Relaxed point defects in Mn3C2 (R-3c)

Each is one defect in a periodic cell, named by the atoms that it adds and removes. Nearby atoms may have rearranged, and its site needn't be the most stable one. Unless it was free, the lattice is the bulk crystal's, which may come from another functional.

One interstitial Si atom (C32Mn48Si, net moment 107.3 μB), relaxed in r2SCAN with the lattice free:
81
Lattice="5.0524 8.7406 0.0004 5.0574 -8.7435 0.0027 -0.0043 5.8292 -8.7908" pbc="T T T"
C 5.018 0.015 -8.684
C 7.616 4.322 -8.733
C 2.415 4.331 -8.644
C 5.015 8.851 -8.636
Mn 5.854 -1.41 -7.68
Mn 3.371 -0.006 -7.689
Mn 5.82 1.453 -7.694
Mn 3.44 2.908 -7.696
Mn 0.724 4.288 -7.723
Mn 2.858 5.913 -7.705
Mn 6.148 7.672 -7.703
Mn 3.266 8.662 -7.686
Mn 5.844 10.341 -7.713
Mn 8.495 2.942 -7.598
Mn 6.076 4.001 -7.627
Si 4.989 5.864 -7.584
Mn 8.317 5.862 -7.604
C 2.502 1.49 -6.756
C 5.044 -2.915 -6.742
C 7.548 1.413 -6.75
C 5.005 2.871 -6.384
C 2.418 7.304 -6.396
C 7.61 7.387 -6.379
C 5.06 11.628 -6.385
C 7.552 4.362 -6.183
Mn 4.163 4.453 -5.565
Mn 6.535 5.991 -5.565
Mn 4.26 -1.486 -5.479
Mn 6.728 0.052 -5.461
Mn 4.096 1.454 -5.47
Mn 6.694 2.667 -5.456
Mn 1.718 2.859 -5.476
Mn 9.428 4.446 -5.475
Mn 4.179 7.27 -5.546
Mn 6.769 8.876 -5.463
Mn 4.1 10.16 -5.484
Mn 1.545 5.855 -5.446
C 7.531 4.395 -4.726
C 2.497 4.386 -4.569
C 5.021 8.741 -4.568
C 5.018 0.016 -4.515
C 4.977 5.848 -4.367
C 5.034 -2.887 -4.172
C 7.562 1.429 -4.173
C 2.498 1.48 -4.186
Mn 5.932 4.397 -3.37
Mn 5.974 -4.36 -3.279
Mn 3.276 -2.945 -3.335
Mn 3.424 0.018 -3.25
Mn 8.467 -0.009 -3.276
Mn 0.759 1.397 -3.295
Mn 3.317 3.002 -3.283
Mn 8.364 3.011 -3.329
Mn 3.305 5.769 -3.326
Mn 5.788 7.357 -3.335
Mn 5.816 -1.368 -3.242
Mn 5.821 1.381 -3.246
C 5.023 -5.814 -2.4
C 7.547 -1.451 -2.387
C 2.487 -1.44 -2.385
C 5.03 2.933 -2.374
C 7.56 4.409 -2.104
C 5.02 0.013 -2.005
C 2.514 4.368 -2.036
C 4.994 8.751 -2.044
Mn 6.758 -2.858 -1.151
Mn 1.646 -0.077 -1.172
Mn 6.639 2.986 -1.174
Mn 6.743 5.917 -1.151
Mn 4.239 -4.411 -1.126
Mn 9.247 1.554 -1.117
Mn 1.568 2.906 -1.115
Mn 4.238 4.325 -1.121
Mn 4.102 7.265 -1.134
Mn 4.12 -1.397 -0.981
Mn 6.71 -0.052 -0.991
Mn 4.257 1.505 -0.99
C 5.07 -2.948 -0.156
C 2.418 1.451 -0.183
C 7.571 1.54 -0.164
C 5.024 5.838 -0.199
